Relaxed structures from a DFT study of O on C's site at the extrinsic stacking fault on (111) in SiC (F-43m)

They can include metastable forms and reference structures, such as a clean host or a free molecule. Learned potentials proposed many of the starting structures, and made any amorphous part.

A guest at one site (C119OSi120), relaxed in r2SCAN:
240
Lattice="9.2414 -5.3355 0 0 10.671 0 0 0 25.1666" pbc="T T T"
Si 3.148 -0.042 0.046
Si 1.538 2.748 0.046
Si 9.177 5.299 0.048
C 4.619 -2.668 1.879
C 7.702 -2.668 1.878
C 0.003 0.002 1.893
C 3.076 0.002 1.892
C 6.16 0.002 1.879
C 9.24 -0.001 1.879
C 1.54 2.664 1.892
C 4.619 2.667 1.878
C 7.703 2.668 1.879
C 3.081 5.334 1.879
C 6.162 5.337 1.879
C 1.54 8.005 1.878
Si 9.24 -3.556 2.522
Si 4.626 -0.893 2.508
Si 7.7 -0.887 2.509
Si 3.081 1.779 2.522
Si 6.163 1.778 2.509
Si 9.239 1.777 2.509
Si 4.621 4.449 2.509
Si 7.695 4.443 2.51
Si 1.54 4.453 2.508
Si 3.082 7.113 2.509
Si 6.158 7.113 2.509
Si 1.54 9.781 2.522
C 6.161 -3.557 4.394
C 9.24 -3.556 4.399
C 4.621 -0.889 4.396
C 7.7 -0.889 4.394
C 3.081 1.779 4.399
C 6.16 1.779 4.394
C 1.54 4.447 4.396
C 4.62 4.446 4.394
C 7.7 4.446 4.396
C 0 7.114 4.394
C 3.08 7.114 4.394
C 1.54 9.78 4.399
Si 7.699 -4.445 5.025
Si 6.162 -1.779 5.024
Si 9.239 -1.777 5.025
Si 1.54 0.889 5.021
Si 4.622 0.89 5.025
Si 7.701 0.889 5.02
Si 3.082 3.559 5.025
Si 6.159 3.556 5.024
Si 1.54 6.227 5.024
Si 4.62 6.225 5.02
Si -0.001 8.89 5.025
Si 3.08 8.89 5.025
C 7.7 -4.447 6.91
C 3.081 -1.778 6.91
C 6.161 -1.779 6.909
C 1.54 0.889 6.909
C 4.621 0.889 6.91
C 7.701 0.889 6.908
C 0 3.558 6.91
C 3.08 3.558 6.91
C 6.16 3.557 6.91
C 1.54 6.225 6.909
C 4.62 6.225 6.908
C -0.001 8.893 6.91
Si 4.621 -2.668 7.536
Si 7.701 -2.668 7.535
Si -0.001 0 7.536
Si 3.08 0 7.536
Si 6.161 0 7.536
Si 1.54 2.668 7.536
Si 4.62 2.668 7.536
Si 7.7 2.668 7.536
Si 0 5.336 7.536
Si 3.08 5.336 7.536
Si 6.16 5.335 7.536
Si 1.54 8.004 7.535
C 4.621 -2.668 9.422
C 7.701 -2.668 9.422
C 0 0 9.422
C 3.08 0 9.422
C 6.161 0 9.422
C 1.54 2.668 9.422
C 4.62 2.668 9.422
C 7.701 2.668 9.422
C 0 5.336 9.422
C 3.08 5.336 9.422
C 6.16 5.336 9.422
C 1.54 8.004 9.422
Si 6.161 -3.557 10.053
Si 1.54 -0.889 10.054
Si 4.621 -0.889 10.053
Si 7.701 -0.889 10.053
Si 0 1.779 10.054
Si 3.08 1.779 10.054
Si 6.161 1.779 10.053
Si 1.54 4.447 10.053
Si 4.62 4.446 10.053
Si 7.701 4.446 10.053
Si 0 7.114 10.053
Si 3.08 7.114 10.053
C 6.161 -3.557 11.946
C 1.54 -0.889 11.946
C 4.621 -0.889 11.946
C 7.701 -0.889 11.946
C 0 1.779 11.946
C 3.08 1.779 11.946
C 6.161 1.779 11.946
C 1.54 4.447 11.946
C 4.62 4.446 11.946
C 7.701 4.446 11.946
C 0 7.114 11.946
C 3.08 7.114 11.946
Si 4.621 -2.668 12.57
Si 7.701 -2.667 12.57
Si 0 0 12.57
Si 3.08 0 12.57
Si 6.161 0 12.57
Si 1.54 2.668 12.57
Si 4.621 2.668 12.57
Si 7.701 2.668 12.57
Si 0 5.336 12.57
Si 3.08 5.336 12.57
Si 6.161 5.336 12.57
Si 1.54 8.003 12.57
C 4.62 -2.668 14.457
C 7.7 -2.667 14.456
C 0 0 14.457
C 3.081 0 14.457
C 6.161 0.001 14.456
C 1.54 2.668 14.457
C 4.621 2.668 14.456
C 7.701 2.668 14.456
C 0 5.336 14.457
C 3.081 5.336 14.456
C 6.161 5.336 14.456
C 1.54 8.003 14.456
Si 7.7 -4.446 15.088
Si 3.08 -1.779 15.088
Si 6.16 -1.778 15.088
Si 1.54 0.889 15.088
Si 4.621 0.89 15.088
Si 7.701 0.889 15.09
Si -0.001 3.558 15.088
Si 3.081 3.558 15.088
Si 6.162 3.558 15.088
Si 1.54 6.224 15.088
Si 4.621 6.225 15.09
Si 0 8.892 15.088
C 7.7 -4.445 16.98
C 6.159 -1.777 16.98
C 9.24 -1.778 16.98
C 1.54 0.89 16.981
C 4.622 0.891 16.98
C 7.701 0.889 16.983
C 3.082 3.558 16.98
C 6.163 3.558 16.98
C 1.54 6.223 16.98
C 4.621 6.225 16.983
C 0 8.891 16.98
C 3.08 8.891 16.98
Si 4.62 -2.667 17.608
Si 7.698 -2.666 17.604
Si 3.083 -0.001 17.601
Si 6.16 0 17.608
Si 1.54 2.671 17.601
Si 4.623 2.67 17.603
Si 7.701 2.668 17.608
Si 0 5.335 17.608
Si 3.08 5.335 17.608
Si 6.161 5.336 17.608
Si 9.239 5.334 17.601
Si 1.54 8 17.604
C 4.621 -2.667 19.497
C 7.697 -2.665 19.491
C 3.085 -0.003 19.488
C 6.161 0 19.497
C 1.54 2.674 19.488
C 4.625 2.67 19.489
C 7.701 2.668 19.497
C 0 5.336 19.497
C 3.08 5.336 19.497
C 6.161 5.336 19.497
C 9.236 5.333 19.488
C 1.541 7.999 19.491
Si 1.54 -0.888 20.102
Si 4.623 -0.89 20.121
Si 7.702 -0.887 20.123
Si 0.001 1.778 20.102
Si 3.08 1.778 20.101
Si 6.162 1.777 20.123
Si 9.239 1.778 20.123
Si 1.54 4.449 20.121
Si 4.62 4.448 20.123
Si 7.699 4.445 20.121
Si 3.083 7.114 20.123
Si 6.159 7.113 20.123
C 6.161 -3.558 22.014
C 9.223 -3.546 21.999
C 4.619 -0.888 22.015
C 7.702 -0.888 22.014
C 3.101 1.791 21.998
C 6.16 1.778 22.014
C 1.54 4.444 22.015
C 4.62 4.446 22.014
C 7.703 4.448 22.015
C -0.001 7.115 22.014
C 3.081 7.115 22.014
C 1.54 9.761 21.999
Si 1.542 0.891 22.341
Si 7.698 -4.443 22.639
Si 6.166 -1.781 22.64
Si 9.237 -1.776 22.64
Si 4.624 0.892 22.639
Si 7.701 0.889 22.637
Si 3.084 3.559 22.639
Si 6.156 3.555 22.64
Si 1.54 6.231 22.64
Si 4.62 6.225 22.637
Si 0 8.888 22.639
Si 3.08 8.888 22.64
C 7.726 -4.443 24.529
C 3.066 -1.762 24.528
C 6.161 -1.778 24.527
C 4.596 0.894 24.528
C 7.701 0.89 24.53
C 0.007 3.537 24.528
C 3.072 3.534 24.528
C 6.16 3.557 24.528
C 1.54 6.225 24.527
C 4.621 6.225 24.53
C 0.014 8.913 24.529
O 1.536 0.887 24.742
Si 4.621 -2.659 25.163
Si 7.698 -2.666 25.155
Si 6.153 -0.004 25.163
Si 4.623 2.669 25.155
Si 7.701 2.676 25.163
Si 0.008 5.332 25.163
Si 3.073 5.331 25.163
Si 6.168 5.331 25.163
Si 1.54 8 25.155

A guest at one site (C119OSi120), relaxed in r2SCAN:
240
Lattice="9.2414 -5.3355 0 0 10.671 0 0 0 25.1666" pbc="T T T"
Si 4.617 -2.661 -0.001
Si 3.155 -0.016 0
Si 1.564 2.741 0
Si 7.683 2.666 0.007
Si 0.004 5.329 -0.001
Si 6.15 5.321 0.007
Si 8.868 5.12 0.149
C 7.695 -2.675 1.877
C 3.056 0.009 1.853
C 6.15 -0.006 1.879
C 9.234 -0.009 1.879
C 1.535 2.642 1.853
C 7.691 2.648 1.89
C 4.614 2.664 1.879
C 3.07 5.33 1.879
C 6.138 5.337 1.89
C 9.233 5.331 1.93
C 1.53 8.002 1.877
C 4.609 8.002 1.879
Si 9.234 -3.563 2.513
Si 4.611 -0.894 2.495
Si 7.692 -0.893 2.509
Si 3.075 1.775 2.509
Si 6.154 1.767 2.516
Si 9.23 1.768 2.512
Si 1.531 4.441 2.495
Si 4.608 4.446 2.516
Si 7.673 4.43 2.505
Si 3.072 7.108 2.509
Si 6.146 7.109 2.512
Si 1.531 9.779 2.513
C 9.232 -3.561 4.394
C 4.605 -0.892 4.386
C 7.691 -0.894 4.394
C 3.07 1.772 4.39
C 6.148 1.772 4.399
C 9.234 1.772 4.396
C 1.53 4.434 4.386
C 4.609 4.439 4.399
C 7.683 4.436 4.403
C 3.071 7.108 4.394
C 6.152 7.111 4.396
C 1.532 9.775 4.394
Si 6.151 -1.783 5.02
Si 9.229 -1.785 5.022
Si 1.529 0.883 5.016
Si 4.61 0.885 5.023
Si 7.692 0.885 5.02
Si 6.147 3.549 5.03
Si 3.071 3.551 5.023
Si 9.23 3.55 5.022
Si 1.532 6.219 5.02
Si 4.612 6.219 5.02
Si 7.689 6.218 5.022
Si 3.069 8.885 5.022
C 6.151 -1.781 6.908
C 9.234 -1.782 6.91
C 1.532 0.885 6.908
C 4.611 0.884 6.91
C 7.693 0.885 6.91
C 3.071 3.551 6.91
C 6.15 3.551 6.916
C 9.234 3.553 6.91
C 1.533 6.218 6.908
C 4.613 6.22 6.91
C 7.693 6.221 6.91
C 3.073 8.888 6.91
Si 7.693 -2.672 7.534
Si 3.072 -0.005 7.537
Si 6.153 -0.003 7.536
Si 9.234 -0.004 7.537
Si 1.532 2.663 7.537
Si 4.612 2.663 7.538
Si 7.693 2.664 7.538
Si 3.073 5.33 7.536
Si 6.154 5.331 7.538
Si 9.233 5.331 7.536
Si 1.532 7.998 7.534
Si 4.613 7.999 7.537
C 7.695 -2.67 9.424
C 3.074 -0.003 9.425
C 6.155 -0.003 9.425
C 9.236 -0.003 9.425
C 1.534 2.664 9.425
C 4.614 2.664 9.426
C 7.696 2.665 9.426
C 3.075 5.332 9.425
C 6.155 5.333 9.426
C 9.236 5.333 9.425
C 1.535 8 9.424
C 4.615 8 9.425
Si 9.236 -3.56 10.056
Si 4.615 -0.892 10.056
Si 7.696 -0.892 10.056
Si 3.075 1.775 10.057
Si 6.156 1.776 10.057
Si 9.237 1.776 10.056
Si 1.535 4.443 10.056
Si 4.616 4.443 10.057
Si 7.696 4.444 10.056
Si 3.076 7.111 10.056
Si 6.156 7.112 10.056
Si 1.535 9.779 10.056
C 9.239 -3.558 11.95
C 4.618 -0.89 11.951
C 7.699 -0.89 11.951
C 3.077 1.777 11.951
C 6.158 1.777 11.951
C 9.239 1.777 11.951
C 1.538 4.445 11.951
C 4.618 4.445 11.951
C 7.699 4.445 11.951
C 3.078 7.113 11.951
C 6.158 7.113 11.951
C 1.538 9.78 11.95
Si 7.699 -2.669 12.575
Si 3.078 -0.001 12.575
Si 6.159 -0.001 12.575
Si 9.239 -0.001 12.575
Si 1.538 2.667 12.575
Si 4.618 2.667 12.575
Si 7.699 2.667 12.575
Si 3.078 5.335 12.575
Si 6.159 5.335 12.575
Si 9.239 5.334 12.575
Si 1.538 8.002 12.575
Si 4.619 8.002 12.575
C 4.621 -2.667 14.464
C 7.702 -2.667 14.463
C 0.001 0.001 14.463
C 3.081 0 14.464
C 6.161 0 14.464
C 1.54 2.668 14.464
C 4.621 2.668 14.463
C 7.702 2.668 14.463
C 0.001 5.336 14.464
C 3.081 5.336 14.464
C 6.162 5.336 14.463
C 1.541 8.004 14.463
Si 7.702 -4.445 15.095
Si 3.081 -1.778 15.095
Si 6.163 -1.778 15.096
Si 1.541 0.89 15.095
Si 4.622 0.89 15.095
Si 7.702 0.89 15.095
Si 0.001 3.558 15.095
Si 3.081 3.558 15.095
Si 6.162 3.558 15.094
Si 1.541 6.227 15.096
Si 4.622 6.225 15.095
Si 0.001 8.893 15.095
C 7.705 -4.444 16.99
C 3.084 -1.776 16.99
C 6.166 -1.778 16.991
C 1.544 0.891 16.99
C 4.624 0.891 16.989
C 7.704 0.892 16.989
C 0.003 3.559 16.99
C 3.084 3.56 16.989
C 6.165 3.559 16.987
C 1.543 6.229 16.991
C 4.624 6.227 16.989
C 0.004 8.895 16.99
Si 4.625 -2.666 17.614
Si 7.707 -2.667 17.618
Si 0.003 0.002 17.614
Si 3.085 0.002 17.613
Si 6.165 0.001 17.614
Si 1.544 2.671 17.613
Si 4.626 2.671 17.612
Si 7.705 2.671 17.613
Si 0.004 5.338 17.614
Si 3.084 5.339 17.614
Si 6.165 5.338 17.613
Si 1.544 8.008 17.618
C 4.627 -2.664 19.502
C 7.712 -2.668 19.511
C 0.005 0.003 19.506
C 3.088 0.004 19.504
C 6.168 0.002 19.502
C 1.547 2.672 19.504
C 4.629 2.673 19.5
C 7.707 2.672 19.501
C 0.006 5.339 19.502
C 3.085 5.341 19.502
C 6.168 5.339 19.501
C 1.545 8.013 19.511
Si 6.165 -3.556 20.13
Si 1.546 -0.875 20.134
Si 4.629 -0.887 20.128
Si 7.709 -0.885 20.131
Si 0.015 1.776 20.134
Si 3.091 1.785 20.119
Si 6.17 1.781 20.127
Si 7.705 4.449 20.13
Si 1.546 4.453 20.128
Si 4.627 4.454 20.127
Si 0.003 7.117 20.13
Si 3.087 7.119 20.131
C 6.166 -3.555 22.015
C 1.547 -0.867 22.045
C 4.627 -0.887 22.018
C 7.709 -0.889 22.018
C 0.022 1.774 22.045
C 3.1 1.79 22.013
C 6.172 1.781 22.013
C 1.546 4.451 22.018
C 4.628 4.455 22.013
C 7.708 4.45 22.021
C 0.004 7.118 22.015
C 3.084 7.121 22.018
Si 7.701 -4.441 22.645
Si 3.085 -1.777 22.644
Si 6.171 -1.781 22.647
Si 1.576 0.91 22.576
Si 4.64 0.894 22.638
Si 7.708 0.89 22.646
Si 0.003 3.561 22.644
Si 3.094 3.572 22.638
Si 6.161 3.557 22.644
Si 1.543 6.235 22.647
Si 4.625 6.23 22.646
Si 0.005 8.89 22.645
O 1.763 1.018 24.435
C 3.062 -1.753 24.528
C 6.157 -1.781 24.532
C 4.629 0.895 24.525
C 7.7 0.873 24.533
C 0.013 3.529 24.528
C 9.239 3.513 24.516
C 3.09 3.562 24.525
C 6.149 3.551 24.523
C 1.536 6.223 24.532
C 4.606 6.232 24.533
C 7.662 6.245 24.516
Si 7.695 -2.668 25.156
Si 6.165 -0.01 25.164
Si 4.625 2.671 25.158
Si 3.073 5.344 25.164
Si 1.537 7.999 25.156

A guest at one site (C119OSi120), relaxed in r2SCAN:
240
Lattice="9.2414 -5.3355 0 0 10.671 0 0 0 25.1666" pbc="T T T"
Si 4.636 -2.668 0.008
Si 6.169 -0.012 0.007
Si 1.511 2.746 0.002
Si 7.701 2.676 -0.001
Si 3.073 5.331 -0.001
Si 6.155 5.327 -0.003
Si 9.163 5.324 0.002
Si 3.442 -0.211 0.142
C 7.705 -2.67 1.879
C 0.021 0.011 1.853
C 3.086 -0.003 1.928
C 6.18 0.003 1.89
C 1.542 2.645 1.854
C 4.623 2.663 1.877
C 7.71 2.668 1.879
C 0.007 5.332 1.879
C 3.085 5.329 1.879
C 6.168 5.331 1.879
C 1.547 8.004 1.877
C 4.628 7.986 1.89
Si 1.545 -0.889 2.513
Si 4.645 -0.903 2.505
Si 7.71 -0.888 2.516
Si 0.003 1.777 2.51
Si 3.084 1.775 2.513
Si 6.172 1.776 2.512
Si 1.546 4.443 2.495
Si 4.627 4.445 2.509
Si 7.707 4.443 2.496
Si 0.005 7.11 2.51
Si 3.089 7.106 2.512
Si 6.164 7.105 2.516
C 6.169 -3.561 4.399
C 4.634 -0.897 4.402
C 7.709 -0.894 4.399
C 0.007 1.775 4.391
C 3.086 1.777 4.394
C 6.166 1.778 4.396
C 1.546 4.437 4.386
C 4.627 4.444 4.394
C 7.713 4.446 4.387
C 0.005 7.11 4.394
C 3.084 7.11 4.396
C 1.544 9.777 4.394
Si 7.708 -4.448 5.023
Si 3.088 -1.783 5.022
Si 6.171 -1.784 5.03
Si 1.547 0.885 5.016
Si 4.628 0.885 5.022
Si 7.706 0.886 5.021
Si 0.005 3.553 5.023
Si 3.088 3.553 5.023
Si 6.167 3.555 5.02
Si 1.545 6.221 5.02
Si 4.626 6.223 5.02
Si 0.007 8.888 5.023
C 7.707 -4.449 6.91
C 3.084 -1.781 6.91
C 6.167 -1.782 6.916
C 1.544 0.887 6.908
C 4.624 0.887 6.91
C 7.705 0.887 6.91
C 0.005 3.554 6.91
C 3.084 3.555 6.91
C 6.166 3.557 6.908
C 1.543 6.22 6.908
C 4.624 6.223 6.91
C 0.003 8.89 6.91
Si 4.624 -2.669 7.538
Si 7.706 -2.671 7.538
Si 0.004 -0.003 7.537
Si 3.084 -0.002 7.536
Si 6.164 -0.003 7.538
Si 1.545 2.665 7.537
Si 4.625 2.666 7.535
Si 7.705 2.666 7.537
Si 0.003 5.333 7.537
Si 3.084 5.333 7.537
Si 6.165 5.334 7.537
Si 1.544 8.001 7.535
C 4.622 -2.669 9.426
C 7.704 -2.669 9.426
C 0.002 -0.001 9.425
C 3.082 -0.001 9.425
C 6.162 -0.001 9.426
C 1.542 2.667 9.425
C 4.623 2.668 9.424
C 7.702 2.667 9.425
C 0.001 5.334 9.425
C 3.082 5.335 9.425
C 6.163 5.335 9.425
C 1.541 8.002 9.424
Si 6.162 -3.558 10.057
Si 1.541 -0.89 10.056
Si 4.622 -0.89 10.056
Si 7.702 -0.89 10.057
Si 0.002 1.777 10.057
Si 3.082 1.778 10.056
Si 6.162 1.778 10.056
Si 1.541 4.445 10.056
Si 4.622 4.446 10.056
Si 7.702 4.446 10.056
Si 0.001 7.113 10.056
Si 3.081 7.113 10.056
C 6.159 -3.556 11.951
C 9.24 -3.556 11.951
C 1.539 -0.889 11.951
C 4.619 -0.888 11.951
C 7.7 -0.888 11.951
C 3.079 1.779 11.951
C 6.159 1.78 11.951
C 9.24 1.779 11.951
C 1.539 4.447 11.951
C 4.619 4.447 11.951
C 7.7 4.447 11.951
C 3.079 7.115 11.951
Si 9.24 -5.335 12.575
Si 4.619 -2.667 12.575
Si 7.7 -2.667 12.575
Si 3.079 0.001 12.575
Si 6.159 0.001 12.575
Si 9.24 0.001 12.575
Si 1.539 2.669 12.575
Si 4.619 2.669 12.575
Si 7.699 2.669 12.575
Si 3.078 5.337 12.575
Si 6.159 5.336 12.575
Si 1.538 8.004 12.575
C 9.237 -5.333 14.464
C 4.616 -2.665 14.463
C 7.697 -2.665 14.463
C 3.076 0.003 14.464
C 6.156 0.003 14.463
C 9.237 0.003 14.464
C 1.536 2.67 14.464
C 4.616 2.67 14.463
C 7.697 2.67 14.464
C 3.076 5.338 14.464
C 6.157 5.338 14.464
C 1.536 8.006 14.463
Si 7.696 -4.444 15.095
Si 3.075 -1.776 15.095
Si 6.156 -1.776 15.094
Si 9.237 -1.776 15.095
Si 1.535 0.892 15.095
Si 4.616 0.892 15.095
Si 7.696 0.892 15.095
Si 3.076 3.56 15.095
Si 6.155 3.559 15.096
Si 9.237 3.56 15.095
Si 1.536 6.229 15.096
Si 4.616 6.228 15.095
C 7.694 -4.442 16.989
C 3.073 -1.774 16.99
C 6.153 -1.774 16.987
C 9.234 -1.774 16.989
C 1.533 0.893 16.99
C 4.613 0.893 16.99
C 7.694 0.893 16.989
C 3.073 3.561 16.99
C 6.152 3.56 16.991
C 9.234 3.561 16.99
C 1.534 6.231 16.991
C 4.614 6.229 16.989
Si 9.233 -5.332 17.613
Si 4.613 -2.663 17.614
Si 7.693 -2.663 17.612
Si 3.073 0.004 17.615
Si 6.153 0.004 17.613
Si 9.235 0.005 17.614
Si 1.533 2.673 17.613
Si 4.611 2.671 17.618
Si 7.693 2.672 17.614
Si 3.073 5.34 17.614
Si 6.153 5.339 17.614
Si 1.533 8.01 17.618
C 9.23 -5.33 19.504
C 4.611 -2.661 19.501
C 7.689 -2.661 19.5
C 3.072 0.005 19.506
C 6.151 0.005 19.501
C 9.233 0.007 19.502
C 1.53 2.674 19.504
C 4.606 2.67 19.511
C 7.691 2.673 19.502
C 3.071 5.341 19.502
C 6.151 5.339 19.502
C 1.531 8.015 19.511
Si 9.228 -3.549 20.119
Si 1.531 -0.873 20.134
Si 4.613 -0.885 20.13
Si 7.691 -0.88 20.127
Si 3.062 1.778 20.134
Si 6.153 1.782 20.13
Si 9.231 1.785 20.131
Si 1.531 4.455 20.129
Si 4.61 4.452 20.131
Si 7.689 4.45 20.129
Si 3.074 7.119 20.13
Si 6.148 7.118 20.127
C 9.219 -3.544 22.013
C 1.53 -0.866 22.045
C 4.611 -0.884 22.021
C 7.69 -0.878 22.013
C 3.055 1.776 22.045
C 6.151 1.783 22.016
C 9.234 1.788 22.019
C 4.609 4.448 22.019
C 1.531 4.452 22.018
C 7.691 4.452 22.018
C 3.072 7.12 22.015
C 6.146 7.118 22.013
Si 6.159 -1.777 22.645
Si 9.223 -1.763 22.638
Si 1.502 0.911 22.576
Si 4.616 0.896 22.645
Si 7.693 0.896 22.646
Si 3.073 3.563 22.644
Si 6.148 3.557 22.647
Si 9.232 3.561 22.644
Si 1.534 6.236 22.647
Si 4.61 6.228 22.646
Si 7.678 6.233 22.639
Si 3.073 8.892 22.645
O 1.315 1.02 24.438
C 7.689 -4.439 24.525
C 6.168 -1.782 24.524
C 9.228 -1.771 24.525
C 4.656 0.912 24.518
C 7.713 0.897 24.533
C 3.064 3.531 24.528
C 6.161 3.557 24.532
C 1.54 6.225 24.531
C 4.62 6.211 24.533
C 3.079 8.848 24.516
C 0.014 8.922 24.528
Si 7.692 -2.663 25.156
Si 4.623 2.669 25.157
Si 0.004 5.345 25.164
Si 1.54 8.001 25.157

A guest at one site (C119OSi120), relaxed in r2SCAN:
240
Lattice="9.2414 -5.3355 0 0 10.671 0 0 0 25.1666" pbc="T T T"
C 4.622 -2.667 1.876
C 7.71 -2.69 1.877
C 3.055 0.004 1.877
C 6.162 0.001 1.878
C 1.531 2.644 1.877
C 4.621 2.668 1.876
C 7.717 2.69 1.878
C 0.001 5.336 1.876
C 3.081 5.336 1.878
C 6.188 5.338 1.878
C 1.526 8.023 1.877
O 9.238 5.334 2.115
Si 6.159 -3.555 2.503
Si 4.613 -0.893 2.51
Si 7.709 -0.893 2.511
Si 3.083 1.78 2.504
Si 6.161 1.788 2.511
Si 1.533 4.442 2.51
Si 4.629 4.442 2.511
Si 0 7.111 2.503
Si 3.081 7.123 2.511
Si 9.24 -3.483 2.562
Si 7.642 4.412 2.564
Si 1.604 9.744 2.562
C 6.163 -3.557 4.393
C 1.538 -0.887 4.409
C 4.62 -0.887 4.394
C 7.701 -0.89 4.394
C 0 1.775 4.409
C 3.08 1.778 4.393
C 6.163 1.779 4.394
C 1.541 4.445 4.394
C 4.622 4.448 4.394
C 7.704 4.448 4.41
C 0 7.116 4.393
C 3.079 7.114 4.394
Si 7.7 -4.445 5.038
Si 3.087 -1.782 5.025
Si 6.161 -1.776 5.024
Si 1.542 0.891 5.037
Si 4.623 0.889 5.024
Si 7.7 0.888 5.024
Si 0 3.564 5.025
Si 3.082 3.56 5.024
Si 6.155 3.554 5.026
Si 1.542 6.224 5.024
Si 4.619 6.225 5.024
Si 0 8.891 5.038
C 7.7 -4.445 6.916
C 3.081 -1.779 6.912
C 6.161 -1.778 6.909
C 1.542 0.89 6.915
C 4.621 0.89 6.909
C 7.702 0.89 6.909
C 0 3.558 6.912
C 3.081 3.557 6.909
C 6.16 3.557 6.912
C 1.54 6.225 6.909
C 4.621 6.225 6.909
C 0 8.891 6.916
Si 4.623 -2.668 7.539
Si 7.7 -2.666 7.54
Si 0 0 7.538
Si 3.083 0.001 7.54
Si 6.161 0 7.535
Si 1.542 2.67 7.54
Si 4.619 2.667 7.539
Si 7.701 2.666 7.54
Si 0 5.338 7.539
Si 3.081 5.336 7.535
Si 6.159 5.336 7.54
Si 1.541 8.001 7.54
C 4.621 -2.668 9.424
C 7.702 -2.667 9.424
C 0 0 9.424
C 3.081 0 9.424
C 6.161 0 9.422
C 1.54 2.669 9.424
C 4.62 2.668 9.424
C 7.701 2.668 9.424
C 0 5.336 9.424
C 3.081 5.336 9.422
C 6.161 5.335 9.424
C 1.541 8.003 9.424
Si 6.161 -3.557 10.056
Si 1.541 -0.889 10.056
Si 4.621 -0.889 10.056
Si 7.702 -0.888 10.056
Si 0 1.779 10.056
Si 3.081 1.779 10.056
Si 6.161 1.779 10.056
Si 1.541 4.447 10.056
Si 4.621 4.446 10.056
Si 7.701 4.446 10.056
Si 0 7.115 10.056
Si 3.081 7.114 10.056
C 6.161 -3.557 11.947
C 1.541 -0.889 11.948
C 4.621 -0.889 11.947
C 7.701 -0.889 11.947
C 0 1.779 11.948
C 3.081 1.779 11.947
C 6.161 1.779 11.947
C 1.541 4.447 11.947
C 4.621 4.447 11.947
C 7.701 4.447 11.948
C 0 7.115 11.947
C 3.081 7.114 11.947
Si 4.621 -2.667 12.573
Si 7.701 -2.667 12.573
Si 0 0 12.573
Si 3.081 0 12.573
Si 6.161 0 12.573
Si 1.541 2.668 12.573
Si 4.621 2.668 12.573
Si 7.701 2.668 12.573
Si 0 5.336 12.573
Si 3.081 5.336 12.573
Si 6.161 5.336 12.573
Si 1.541 8.004 12.573
C 4.621 -2.667 14.458
C 7.701 -2.667 14.458
C 0 0 14.458
C 3.081 0.001 14.458
C 6.161 0 14.458
C 1.541 2.668 14.458
C 4.621 2.668 14.458
C 7.702 2.668 14.458
C 0 5.336 14.458
C 3.081 5.336 14.458
C 6.161 5.336 14.458
C 1.541 8.004 14.458
Si 7.702 -4.446 15.09
Si 3.081 -1.778 15.09
Si 6.161 -1.778 15.09
Si 1.541 0.89 15.09
Si 4.621 0.89 15.09
Si 7.701 0.889 15.09
Si 0 3.557 15.09
Si 3.081 3.558 15.09
Si 6.162 3.558 15.09
Si 1.541 6.225 15.09
Si 4.621 6.225 15.09
Si 0 8.893 15.09
C 7.702 -4.446 16.982
C 3.08 -1.778 16.981
C 6.161 -1.778 16.982
C 1.541 0.89 16.982
C 4.622 0.89 16.982
C 7.702 0.889 16.982
C 0 3.557 16.981
C 3.082 3.558 16.982
C 6.162 3.558 16.981
C 1.541 6.224 16.982
C 4.621 6.226 16.982
C 0.001 8.893 16.982
Si 4.62 -2.667 17.607
Si 7.701 -2.667 17.607
Si 0.001 0 17.607
Si 3.082 0.001 17.607
Si 6.161 0.001 17.609
Si 1.541 2.668 17.607
Si 4.622 2.669 17.607
Si 7.702 2.668 17.607
Si 0.001 5.335 17.607
Si 3.081 5.336 17.609
Si 6.161 5.337 17.607
Si 1.541 8.003 17.607
C 4.619 -2.666 19.493
C 7.7 -2.667 19.493
C 0.001 0.001 19.494
C 3.082 0.002 19.492
C 6.161 0 19.496
C 1.542 2.669 19.492
C 4.624 2.67 19.492
C 7.702 2.667 19.493
C 0.001 5.334 19.493
C 3.081 5.336 19.496
C 6.16 5.337 19.493
C 1.54 8.002 19.493
Si 6.158 -3.555 20.117
Si 1.544 -0.891 20.116
Si 4.62 -0.889 20.123
Si 7.702 -0.89 20.123
Si 0.001 1.783 20.116
Si 3.084 1.781 20.117
Si 6.162 1.78 20.123
Si 1.54 4.446 20.123
Si 4.622 4.447 20.123
Si 7.699 4.445 20.116
Si 0.001 7.111 20.117
Si 3.081 7.116 20.123
C 6.157 -3.554 22.004
C 1.546 -0.892 22.003
C 4.622 -0.889 22.012
C 7.702 -0.888 22.012
C 0 1.785 22.003
C 3.085 1.782 22.003
C 6.161 1.779 22.012
C 1.541 4.447 22.012
C 4.621 4.447 22.012
C 7.696 4.444 22.003
C 0.001 7.109 22.004
C 3.081 7.114 22.012
Si 7.703 -4.447 22.615
Si 3.083 -1.779 22.634
Si 6.162 -1.776 22.637
Si 1.54 0.889 22.614
Si 4.622 0.888 22.637
Si 7.7 0.889 22.637
Si 0.001 3.56 22.634
Si 3.08 3.559 22.637
Si 6.159 3.556 22.635
Si 1.543 6.225 22.637
Si 4.62 6.224 22.637
Si 0.001 8.895 22.615
C 7.679 -4.433 24.512
C 3.079 -1.777 24.53
C 6.162 -1.777 24.529
C 1.565 0.904 24.511
C 4.621 0.889 24.529
C 7.701 0.89 24.529
C 0 3.555 24.53
C 3.08 3.558 24.529
C 6.164 3.559 24.53
C 1.542 6.226 24.529
C 4.622 6.224 24.529
C 0 8.867 24.512
Si 0.002 0.001 24.826
Si 4.627 -2.67 25.155
Si 7.697 -2.666 25.154
Si 3.084 0.003 25.153
Si 6.161 0 25.151
Si 1.545 2.67 25.153
Si 4.617 2.666 25.154
Si 7.703 2.664 25.154
Si 0.001 5.342 25.155
Si 3.081 5.336 25.151
Si 6.158 5.339 25.154
Si 1.54 7.999 25.154
